Relaxed crystal structures

SnAs2 (Pa-3), relaxed in r2SCAN+rVV10:
{"group": "Pa-3", "cell": {"a": 6.591}, "sites": [["Sn", "4a", 0, 0, 0], ["As", "8c", 0.3954, 0.3954, 0.3954]]}

Ca2Sn (Pnma), relaxed in r2SCAN+rVV10:
{"group": "Pnma", "cell": {"a": 7.803, "b": 5.077, "c": 9.486}, "sites": [["Ca", "4c", 0.0208, 0.25, 0.688], ["Ca", "4c", 0.1618, 0.25, 0.0718], ["Sn", "4c", 0.2492, 0.25, 0.3938]]}

Ca2Sn (Pnma), relaxed in r2SCANh:
{"group": "Pnma", "cell": {"a": 7.926, "b": 5.067, "c": 9.533}, "sites": [["Ca", "4c", 0.0215, 0.25, 0.6839], ["Ca", "4c", 0.1575, 0.25, 0.0715], ["Sn", "4c", 0.2508, 0.25, 0.3921]]}

Ca2Sn (Fm-3m), relaxed in r2SCAN+rVV10:
{"group": "Fm-3m", "cell": {"a": 7.514}, "sites": [["Sn", "4a", 0, 0, 0], ["Ca", "8c", 0.25, 0.25, 0.25]]}

Sr2Sn (P-62m), relaxed in r2SCAN+rVV10:
{"group": "P-62m", "cell": {"a": 8.779, "c": 5.135}, "sites": [["Sr", "3f", 0.2562, 0, 0], ["Sr", "3g", 0.5828, 0, 0.5], ["Sn", "1b", 0, 0, 0.5], ["Sn", "2c", "1/3", "2/3", 0]]}

Ca2Sn (P-62m), relaxed in r2SCAN+rVV10:
{"group": "P-62m", "cell": {"a": 8.28, "c": 4.84}, "sites": [["Ca", "3f", 0.2549, 0, 0], ["Ca", "3g", 0.5821, 0, 0.5], ["Sn", "1b", 0, 0, 0.5], ["Sn", "2c", "1/3", "2/3", 0]]}

Ca2Sn (P4/n), relaxed in r2SCAN+rVV10:
{"group": "P4/n", "origin": 2, "cell": {"a": 11.918, "c": 7.224}, "sites": [["Sn", "8g", 0.1111, 0.5806, 0.2473], ["Sn", "2c", 0.25, 0.25, 0.8462], ["Ca", "8g", 0.1568, 0.4693, 0.6458], ["Ca", "8g", 0.3387, 0.4576, 0.0929], ["Ca", "2a", 0.25, 0.75, 0], ["Ca", "2b", 0.25, 0.75, 0.5]]}
